Relaxed surfaces of Zn2SiO4 (Pbca)

Miller indices refer to the conventional cell with roughly a = 6.2 Å, b = 11.0 Å, c = 9.8 Å. A slab's termination, or an adsorbate's site, needn't be the most stable one. Unless it was free, the lattice is the bulk crystal's, which may come from another functional.

A (001) slab (64 O, 16 Si and 32 Zn atoms), relaxed in r2SCAN:
112
Lattice="6.1082 0 0 0 10.9045 0 0 0 32.9346" pbc="T T F"
O 5.683 1.446 7.015
O 3.48 6.898 7.015
O 2.246 1.901 7.325
O 0.808 7.353 7.325
Zn 3.97 1.234 7.613
Zn 5.193 6.686 7.613
Si 0.834 1.396 7.984
Si 2.22 6.848 7.984
Zn 2.409 3.543 8.792
O 2.137 5.42 8.818
Zn 0.645 8.995 8.792
O 0.917 10.872 8.818
O 3.786 0.16 9.318
O 0.777 2.506 9.259
O 5.377 5.613 9.318
O 2.277 7.958 9.259
O 3.993 2.713 9.572
O 5.169 8.165 9.572
Zn 5.601 3.795 9.899
Zn 3.561 9.247 9.899
Si 3.941 1.319 10.467
Si 5.221 6.772 10.467
Zn 0.987 0.729 10.707
Zn 2.067 6.181 10.707
O 5.274 1.053 11.352
O 3.888 6.505 11.352
O 2.655 1.393 11.454
O 0.399 6.845 11.454
O 2.056 4.374 11.777
O 0.998 9.827 11.777
O 5.543 3.996 11.857
O 3.619 9.449 11.857
Zn 3.875 4.778 12.411
Zn 5.288 10.231 12.411
Si 0.785 4.107 12.766
Si 2.269 9.559 12.766
Zn 2.687 1.737 13.412
Zn 0.367 7.189 13.412
O 1.006 2.739 13.668
O 2.048 8.192 13.668
O 0.606 5.311 13.86
O 2.448 10.763 13.86
O 3.614 5.309 14.247
O 5.548 10.762 14.247
O 4.062 2.734 14.39
O 5.1 8.186 14.39
Zn 5.755 1.75 14.672
Zn 3.408 7.202 14.672
Si 3.878 4.09 15.31
Si 5.284 9.543 15.31
Zn 0.939 4.764 15.687
Zn 2.115 10.216 15.687
O 5.188 4.38 16.231
O 3.975 9.833 16.231
O 2.583 3.962 16.294
O 0.471 9.415 16.294
O 5.637 1.49 16.64
O 3.525 6.942 16.64
O 2.134 1.072 16.703
O 0.92 6.524 16.703
Zn 3.994 0.689 17.248
Zn 5.169 6.141 17.248
Si 0.824 1.362 17.625
Si 2.23 6.814 17.625
Zn 2.701 3.703 18.263
Zn 0.353 9.155 18.263
O 1.008 2.719 18.545
O 2.046 8.171 18.545
O 0.56 0.143 18.687
O 2.494 5.595 18.687
O 3.661 0.141 19.075
O 5.502 5.593 19.075
O 4.06 2.713 19.266
O 5.102 8.165 19.266
Zn 5.741 3.716 19.523
Zn 3.422 9.168 19.523
Si 3.839 1.345 20.168
Si 5.323 6.798 20.168
Zn 0.821 0.674 20.524
Zn 2.233 6.126 20.524
O 2.489 1.456 21.078
O 0.565 6.908 21.078
O 5.11 1.078 21.158
O 4.052 6.53 21.158
O 5.709 4.059 21.481
O 3.453 9.512 21.481
O 2.22 4.4 21.582
O 0.834 9.852 21.582
Zn 4.042 4.724 22.228
Zn 5.121 10.176 22.228
Si 0.887 4.133 22.467
Si 2.167 9.585 22.467
Zn 2.547 1.657 23.035
Zn 0.507 7.11 23.035
O 0.939 2.739 23.363
O 2.115 8.191 23.363
O 0.732 5.292 23.617
O 2.323 10.744 23.617
O 3.831 2.946 23.676
O 5.331 8.398 23.676
O 5.191 0.032 24.117
Zn 5.463 1.909 24.143
O 3.972 5.484 24.117
Zn 3.699 7.361 24.143
Si 3.888 4.057 24.95
Si 5.274 9.509 24.95
Zn 0.916 4.219 25.322
Zn 2.139 9.671 25.322
O 5.3 3.551 25.61
O 3.862 9.003 25.61
O 2.629 4.006 25.92
O 0.425 9.458 25.92
